Relaxed structures from a DFT study of HCOO adsorbed on Mo(110) precovered with 2.3 (Cp) per nm²

They can include metastable forms and reference structures, such as a clean host or a free molecule. Learned potentials proposed many of the starting structures, and made any amorphous part.

A slab (C21H21Mo100O2), relaxed in rev-vdW-DF2 with the first 50 atoms held:
144
Lattice="13.6343 0 0 -4.5448 12.8545 0 0 0 22.5" pbc="T T F"
Mo 0 0 6
Mo 2.727 0 6
Mo 5.454 0 6
Mo 8.181 0 6
Mo 10.907 0 6
Mo -0.909 2.571 6
Mo 1.818 2.571 6
Mo 4.545 2.571 6
Mo 7.272 2.571 6
Mo 9.998 2.571 6
Mo -1.818 5.142 6
Mo 0.909 5.142 6
Mo 3.636 5.142 6
Mo 6.363 5.142 6
Mo 9.089 5.142 6
Mo -2.727 7.713 6
Mo 0 7.713 6
Mo 2.727 7.713 6
Mo 5.454 7.713 6
Mo 8.181 7.713 6
Mo -3.636 10.284 6
Mo -0.909 10.284 6
Mo 1.818 10.284 6
Mo 4.545 10.284 6
Mo 7.272 10.284 6
Mo 0.909 1.286 8.226
Mo 3.636 1.286 8.226
Mo 6.363 1.286 8.226
Mo 9.089 1.286 8.226
Mo 11.816 1.286 8.226
Mo 0 3.856 8.226
Mo 2.727 3.856 8.226
Mo 5.454 3.856 8.226
Mo 8.181 3.856 8.226
Mo 10.907 3.856 8.226
Mo -0.909 6.427 8.226
Mo 1.818 6.427 8.226
Mo 4.545 6.427 8.226
Mo 7.272 6.427 8.226
Mo 9.999 6.427 8.226
Mo -1.818 8.998 8.226
Mo 0.909 8.998 8.226
Mo 3.636 8.998 8.226
Mo 6.363 8.998 8.226
Mo 9.089 8.998 8.226
Mo -2.727 11.569 8.226
Mo 0 11.569 8.226
Mo 2.727 11.569 8.226
Mo 5.454 11.569 8.226
Mo 8.181 11.569 8.226
Mo -0.01 0.026 10.417
Mo 5.463 0.019 10.436
Mo 1.823 2.566 10.435
Mo 4.546 2.574 10.449
Mo 7.266 2.592 10.426
Mo 3.62 5.124 10.442
Mo 9.103 5.108 10.425
Mo 5.444 7.699 10.404
Mo -0.898 10.297 10.398
Mo 2.721 0.004 10.471
Mo 8.193 0.011 10.466
Mo 10.013 2.549 10.478
Mo -0.901 2.589 10.455
Mo 11.805 5.148 10.473
Mo 0.893 5.16 10.455
Mo 6.357 5.154 10.47
Mo 0.017 7.716 10.454
Mo 2.741 7.708 10.456
Mo 8.182 7.702 10.483
Mo 10.903 7.711 10.466
Mo 1.803 10.301 10.461
Mo 4.541 10.288 10.486
Mo 7.287 10.258 10.493
Mo 9.993 10.277 10.462
Mo 6.365 12.824 10.456
Mo 8.174 3.834 12.541
Mo -1.825 9.008 12.548
Mo 0.934 8.988 12.548
Mo 3.573 8.997 12.533
Mo -2.755 11.582 12.507
Mo 6.343 1.28 12.611
Mo 9.075 1.259 12.564
Mo -0.052 3.806 12.611
Mo 2.767 3.883 12.593
Mo 7.316 6.404 12.551
Mo 9.977 6.402 12.619
Mo 6.389 8.952 12.611
Mo 8.233 11.555 12.566
Mo 11.794 1.214 12.674
Mo 0.896 1.336 12.662
Mo 3.653 1.274 12.661
Mo 10.937 3.824 12.704
Mo 5.427 3.888 12.666
Mo 1.822 6.376 12.694
Mo 4.571 6.467 12.664
Mo 5.408 11.538 12.665
Mo -0.017 11.551 12.671
Mo 2.722 11.606 12.709
Mo -0.866 6.498 12.759
Mo 9.187 9.001 12.896
O 6.093 10.242 14.319
O 8.44 10.417 14.417
C 6.481 0.098 14.638
C 5.276 1.004 14.641
C 0.109 2.574 14.623
C 3.813 4.181 14.64
C 2.604 5.088 14.621
C 7.307 9.648 14.556
C 4.092 0.114 14.725
C -0.387 1.179 14.724
C -1.119 3.454 14.658
C 4.995 5.072 14.735
C 3.127 6.471 14.73
C 9.999 7.533 14.698
C -1.327 8.175 14.657
C -2.729 8.72 14.656
C 1.415 11.565 14.736
C 11.353 2.543 14.764
C 10.869 6.32 14.754
C 11.82 1.187 14.92
C 4.558 6.437 14.912
C -1.365 6.734 14.892
C -0.022 11.601 14.905
H 0.217 0.352 15.108
H 3.132 0.444 15.138
H 5.957 4.742 15.139
H 2.534 7.296 15.137
H -0.521 8.758 15.113
H 7.341 0.387 15.249
H 10.389 2.849 15.18
H 0.961 2.874 15.244
H 1.744 4.803 15.236
H 2.005 10.748 15.161
H 5.318 1.893 15.276
H 3.766 3.295 15.283
H -1.087 4.333 15.304
H 10.503 5.437 15.284
H 9.116 7.539 15.345
H -2.943 9.586 15.292
H 11.248 0.371 15.357
H 5.144 7.227 15.379
H -0.609 10.835 15.409
H 7.31 9.044 15.479
H -0.666 6.255 15.585

A slab (C21H21Mo100O2), relaxed in rev-vdW-DF2 with the first 50 atoms held:
144
Lattice="13.6343 0 0 -4.5448 12.8545 0 0 0 22.5" pbc="T T F"
Mo 0 0 6
Mo 2.727 0 6
Mo 5.454 0 6
Mo 8.181 0 6
Mo 10.907 0 6
Mo -0.909 2.571 6
Mo 1.818 2.571 6
Mo 4.545 2.571 6
Mo 7.272 2.571 6
Mo 9.998 2.571 6
Mo -1.818 5.142 6
Mo 0.909 5.142 6
Mo 3.636 5.142 6
Mo 6.363 5.142 6
Mo 9.089 5.142 6
Mo -2.727 7.713 6
Mo 0 7.713 6
Mo 2.727 7.713 6
Mo 5.454 7.713 6
Mo 8.181 7.713 6
Mo -3.636 10.284 6
Mo -0.909 10.284 6
Mo 1.818 10.284 6
Mo 4.545 10.284 6
Mo 7.272 10.284 6
Mo 0.909 1.286 8.226
Mo 3.636 1.286 8.226
Mo 6.363 1.286 8.226
Mo 9.089 1.286 8.226
Mo 11.816 1.286 8.226
Mo 0 3.856 8.226
Mo 2.727 3.856 8.226
Mo 5.454 3.856 8.226
Mo 8.181 3.856 8.226
Mo 10.907 3.856 8.226
Mo -0.909 6.427 8.226
Mo 1.818 6.427 8.226
Mo 4.545 6.427 8.226
Mo 7.272 6.427 8.226
Mo 9.999 6.427 8.226
Mo -1.818 8.998 8.226
Mo 0.909 8.998 8.226
Mo 3.636 8.998 8.226
Mo 6.363 8.998 8.226
Mo 9.089 8.998 8.226
Mo -2.727 11.569 8.226
Mo 0 11.569 8.226
Mo 2.727 11.569 8.226
Mo 5.454 11.569 8.226
Mo 8.181 11.569 8.226
Mo 0.005 0.017 10.414
Mo 2.712 0.011 10.45
Mo 1.84 2.59 10.448
Mo 10.001 2.574 10.425
Mo 0.905 5.141 10.45
Mo 3.636 5.146 10.446
Mo 6.356 5.14 10.428
Mo 11.817 5.117 10.433
Mo -0.02 7.698 10.437
Mo 5.46 7.691 10.408
Mo 8.176 7.729 10.448
Mo 1.816 10.278 10.407
Mo 3.632 12.844 10.45
Mo 5.435 0.006 10.461
Mo 10.892 0.011 10.485
Mo -0.899 2.56 10.465
Mo 4.557 2.569 10.465
Mo 7.276 2.569 10.487
Mo 9.079 5.162 10.469
Mo 2.723 7.718 10.472
Mo 10.886 7.708 10.472
Mo -3.623 10.274 10.479
Mo -0.891 10.275 10.456
Mo 4.551 10.278 10.462
Mo 7.268 10.296 10.482
Mo 10.915 3.87 12.547
Mo 3.65 8.976 12.508
Mo -2.661 11.557 12.533
Mo -0.028 11.611 12.536
Mo 11.803 1.279 12.552
Mo 2.681 3.823 12.607
Mo 8.256 3.862 12.566
Mo -0.893 6.444 12.623
Mo 4.533 6.425 12.636
Mo 9.983 6.472 12.569
Mo 6.378 8.978 12.569
Mo 2.768 11.592 12.579
Mo 8.195 11.635 12.556
Mo 6.349 1.243 12.688
Mo 0.887 1.25 12.664
Mo 3.621 1.33 12.71
Mo 9.116 1.308 12.732
Mo 0.022 3.829 12.666
Mo 5.482 3.896 12.677
Mo 7.248 6.406 12.67
Mo 1.774 6.457 12.657
Mo -1.799 8.965 12.709
Mo 0.918 9.048 12.671
Mo 9.12 9.063 12.715
Mo 5.409 11.545 12.823
O 8.517 10.401 14.343
O 6.175 10.126 14.372
C 7.43 9.582 14.506
C 2.789 2.63 14.637
C 1.57 3.522 14.637
C 7.171 4.69 14.617
C 0.213 6.75 14.639
C -1.011 7.633 14.64
C 2.556 12.628 14.629
C 2.286 1.239 14.735
C 7.534 1.189 14.739
C 0.399 2.611 14.723
C 1.381 7.663 14.723
C -0.515 9.029 14.738
C 3.815 11.8 14.673
C 5.805 4.17 14.819
C 4.945 5.357 14.778
C 7.186 6.138 14.841
C 5.792 6.551 14.792
C 4.939 12.759 14.822
C 0.854 1.253 14.909
H 8.058 4.09 14.902
C 0.921 9.021 14.907
C 8.96 1.243 14.965
H 2.889 0.421 15.141
H -0.573 2.928 15.115
H 2.347 7.352 15.135
H 6.881 1.96 15.154
H 3.947 5.349 15.22
H 5.452 7.511 15.181
H -1.12 9.838 15.158
H 1.693 12.293 15.215
H 3.625 2.928 15.274
H 1.597 4.4 15.291
H 0.189 5.864 15.28
H -1.862 7.326 15.256
H 3.825 10.88 15.268
H 5.883 12.482 15.297
H 0.272 0.449 15.358
H 7.971 6.671 15.379
H 7.508 8.929 15.389
H 1.493 9.809 15.396
H 9.477 2.049 15.482
H 5.584 3.336 15.489

A slab (C21H21Mo100O2), relaxed in rev-vdW-DF2 with the first 50 atoms held:
144
Lattice="13.6343 0 0 -4.5448 12.8545 0 0 0 22.5" pbc="T T F"
Mo 0 0 6
Mo 2.727 0 6
Mo 5.454 0 6
Mo 8.181 0 6
Mo 10.907 0 6
Mo -0.909 2.571 6
Mo 1.818 2.571 6
Mo 4.545 2.571 6
Mo 7.272 2.571 6
Mo 9.998 2.571 6
Mo -1.818 5.142 6
Mo 0.909 5.142 6
Mo 3.636 5.142 6
Mo 6.363 5.142 6
Mo 9.089 5.142 6
Mo -2.727 7.713 6
Mo 0 7.713 6
Mo 2.727 7.713 6
Mo 5.454 7.713 6
Mo 8.181 7.713 6
Mo -3.636 10.284 6
Mo -0.909 10.284 6
Mo 1.818 10.284 6
Mo 4.545 10.284 6
Mo 7.272 10.284 6
Mo 0.909 1.286 8.226
Mo 3.636 1.286 8.226
Mo 6.363 1.286 8.226
Mo 9.089 1.286 8.226
Mo 11.816 1.286 8.226
Mo 0 3.856 8.226
Mo 2.727 3.856 8.226
Mo 5.454 3.856 8.226
Mo 8.181 3.856 8.226
Mo 10.907 3.856 8.226
Mo -0.909 6.427 8.226
Mo 1.818 6.427 8.226
Mo 4.545 6.427 8.226
Mo 7.272 6.427 8.226
Mo 9.999 6.427 8.226
Mo -1.818 8.998 8.226
Mo 0.909 8.998 8.226
Mo 3.636 8.998 8.226
Mo 6.363 8.998 8.226
Mo 9.089 8.998 8.226
Mo -2.727 11.569 8.226
Mo 0 11.569 8.226
Mo 2.727 11.569 8.226
Mo 5.454 11.569 8.226
Mo 8.181 11.569 8.226
Mo 2.74 0.007 10.443
Mo 10.903 0.012 10.425
Mo -0.898 2.543 10.426
Mo 1.822 2.565 10.449
Mo 0.899 5.122 10.437
Mo 6.387 5.139 10.443
Mo 9.089 5.165 10.428
Mo 2.72 7.702 10.405
Mo 4.524 10.271 10.442
Mo 9.988 10.268 10.442
Mo 8.176 0.01 10.479
Mo 4.557 2.581 10.469
Mo 7.244 2.591 10.468
Mo 9.975 2.587 10.469
Mo 3.645 5.145 10.466
Mo 11.811 5.139 10.463
Mo -2.703 7.707 10.452
Mo 0.017 7.708 10.457
Mo 5.464 7.698 10.461
Mo 8.187 7.729 10.469
Mo -0.933 10.294 10.452
Mo 1.791 10.292 10.46
Mo 7.245 10.298 10.471
Mo -4.535 12.835 10.466
Mo 0.92 12.852 10.463
Mo 9.092 1.317 12.546
Mo 11.822 1.288 12.55
Mo 4.608 6.42 12.532
Mo -1.804 8.971 12.548
Mo 0.872 9.04 12.536
Mo 9.072 9.009 12.545
Mo 8.154 11.564 12.543
Mo 3.585 1.223 12.598
Mo 10.938 3.805 12.561
Mo 0.024 3.874 12.625
Mo 2.674 3.876 12.648
Mo 3.646 9.039 12.58
Mo 0.929 1.25 12.66
Mo 6.413 1.308 12.681
Mo 5.408 3.852 12.668
Mo 8.214 3.943 12.69
Mo -0.873 6.392 12.684
Mo 10.038 6.436 12.682
Mo 1.856 6.48 12.652
Mo 7.285 6.467 12.689
Mo 6.29 9.008 12.717
Mo -2.777 11.514 12.683
Mo 2.701 11.535 12.689
Mo -0.027 11.588 12.705
Mo 5.46 11.62 12.704
C 2.526 0.936 14.644
C 1.16 4.199 14.629
C 9.849 4.525 14.629
C -0.068 5.082 14.636
C 4.71 9.275 14.64
C 3.472 10.14 14.621
C -0.84 12.851 14.631
C 1.322 0.076 14.74
C 2.331 5.114 14.707
C 0.432 6.479 14.725
C -1.393 11.482 14.743
C 3.94 11.546 14.739
O 6.327 1.55 14.817
O 5.35 3.577 14.804
C 7.706 5.389 14.814
C 10.008 5.98 14.821
C 8.647 6.514 14.794
C 5.861 10.204 14.762
H 10.663 3.822 14.895
C 8.46 4.14 14.862
C 1.867 6.468 14.895
C -2.823 11.556 14.927
C 5.372 11.555 14.94
H 0.363 0.433 15.13
H 3.304 4.797 15.098
H -0.168 7.294 15.141
H 3.315 12.347 15.149
H 4.582 0.259 15.224
H 6.699 5.471 15.222
H 8.397 7.482 15.23
H 2.612 9.819 15.219
H 6.817 9.902 15.201
H -0.817 10.648 15.151
H 2.594 1.828 15.276
H 1.141 3.318 15.278
H -0.898 4.781 15.282
H 4.695 8.367 15.253
C 5.812 2.554 15.397
H 8.163 3.256 15.427
H 10.796 6.418 15.436
H 2.442 7.262 15.369
H -3.432 10.786 15.395
H 5.922 12.353 15.436
H 5.758 2.538 16.501

A slab (C21H21Mo100O2), relaxed in rev-vdW-DF2 with the first 50 atoms held:
144
Lattice="13.6343 0 0 -4.5448 12.8545 0 0 0 22.5" pbc="T T F"
Mo 0 0 6
Mo 2.727 0 6
Mo 5.454 0 6
Mo 8.181 0 6
Mo 10.907 0 6
Mo -0.909 2.571 6
Mo 1.818 2.571 6
Mo 4.545 2.571 6
Mo 7.272 2.571 6
Mo 9.998 2.571 6
Mo -1.818 5.142 6
Mo 0.909 5.142 6
Mo 3.636 5.142 6
Mo 6.363 5.142 6
Mo 9.089 5.142 6
Mo -2.727 7.713 6
Mo 0 7.713 6
Mo 2.727 7.713 6
Mo 5.454 7.713 6
Mo 8.181 7.713 6
Mo -3.636 10.284 6
Mo -0.909 10.284 6
Mo 1.818 10.284 6
Mo 4.545 10.284 6
Mo 7.272 10.284 6
Mo 0.909 1.286 8.226
Mo 3.636 1.286 8.226
Mo 6.363 1.286 8.226
Mo 9.089 1.286 8.226
Mo 11.816 1.286 8.226
Mo 0 3.856 8.226
Mo 2.727 3.856 8.226
Mo 5.454 3.856 8.226
Mo 8.181 3.856 8.226
Mo 10.907 3.856 8.226
Mo -0.909 6.427 8.226
Mo 1.818 6.427 8.226
Mo 4.545 6.427 8.226
Mo 7.272 6.427 8.226
Mo 9.999 6.427 8.226
Mo -1.818 8.998 8.226
Mo 0.909 8.998 8.226
Mo 3.636 8.998 8.226
Mo 6.363 8.998 8.226
Mo 9.089 8.998 8.226
Mo -2.727 11.569 8.226
Mo 0 11.569 8.226
Mo 2.727 11.569 8.226
Mo 5.454 11.569 8.226
Mo 8.181 11.569 8.226
Mo 0.005 0.018 10.415
Mo 5.433 0.002 10.426
Mo 1.828 2.595 10.444
Mo 4.545 2.571 10.449
Mo 7.263 2.554 10.439
Mo 3.645 5.139 10.435
Mo 9.078 5.13 10.406
Mo 2.709 7.696 10.446
Mo 5.426 7.715 10.424
Mo -0.872 10.283 10.412
Mo 2.714 0.003 10.464
Mo 10.893 0.004 10.484
Mo -0.9 2.558 10.451
Mo 9.983 2.577 10.47
Mo 0.884 5.145 10.454
Mo 6.36 5.146 10.473
Mo 11.815 5.125 10.46
Mo -0.008 7.715 10.465
Mo 8.174 7.71 10.461
Mo 10.903 7.717 10.465
Mo -3.627 10.274 10.485
Mo 1.838 10.28 10.467
Mo 4.574 10.281 10.463
Mo 7.298 10.275 10.496
Mo 3.639 12.845 10.47
Mo 10.935 3.822 12.545
Mo 7.26 6.462 12.533
Mo -2.669 11.549 12.522
Mo 0.027 11.583 12.539
Mo 6.371 1.307 12.612
Mo 11.791 1.3 12.569
Mo 2.718 3.818 12.595
Mo 9.976 6.449 12.554
Mo 1.842 6.475 12.6
Mo -1.781 9.016 12.604
Mo 3.625 9.02 12.644
Mo 6.422 8.978 12.611
Mo 2.759 11.589 12.561
Mo 8.224 11.632 12.559
Mo 0.888 1.262 12.669
Mo 3.601 1.313 12.669
Mo 9.063 1.275 12.724
Mo 5.478 3.848 12.654
Mo 0.042 3.859 12.694
Mo 8.194 3.881 12.672
Mo 4.515 6.434 12.654
Mo 0.926 8.994 12.685
Mo 5.465 11.582 12.685
Mo -0.965 6.365 12.762
Mo 9.162 9.006 12.889
O 6.23 10.266 14.311
O 8.563 10.508 14.393
C 7.532 1.572 14.647
C 6.269 2.393 14.645
C 2.791 2.724 14.638
C 1.528 3.556 14.623
C 3.094 6.717 14.624
C 7.461 9.707 14.551
C 2.348 1.309 14.728
C 8.657 2.536 14.748
C 0.403 2.596 14.738
C 6.699 3.81 14.725
C 10.908 6.251 14.669
C 9.975 7.429 14.66
C 1.814 7.5 14.675
C 4.189 7.714 14.709
C -1.378 8.166 14.741
C -2.787 8.643 14.688
C 2.2 8.922 14.755
C 0.916 1.26 14.915
C 8.131 3.873 14.909
C -1.36 6.71 14.898
C 3.628 9.029 14.894
H 2.982 0.511 15.129
H -0.575 2.877 15.138
H 6.06 4.601 15.134
H 10.591 5.305 15.119
H 5.184 7.474 15.091
H 9.625 2.261 15.178
H 1.51 4.462 15.24
H 3.157 5.801 15.219
H 1.548 9.706 15.154
H 7.552 0.662 15.253
H 5.444 2.051 15.277
H 3.608 3.062 15.284
H 1.008 7.129 15.307
H 9.098 7.368 15.315
H -0.635 8.782 15.255
H -3.063 9.504 15.303
H 4.169 9.877 15.304
H 0.371 0.433 15.367
H 8.648 4.688 15.413
H 7.48 9.125 15.488
H -0.697 6.19 15.595
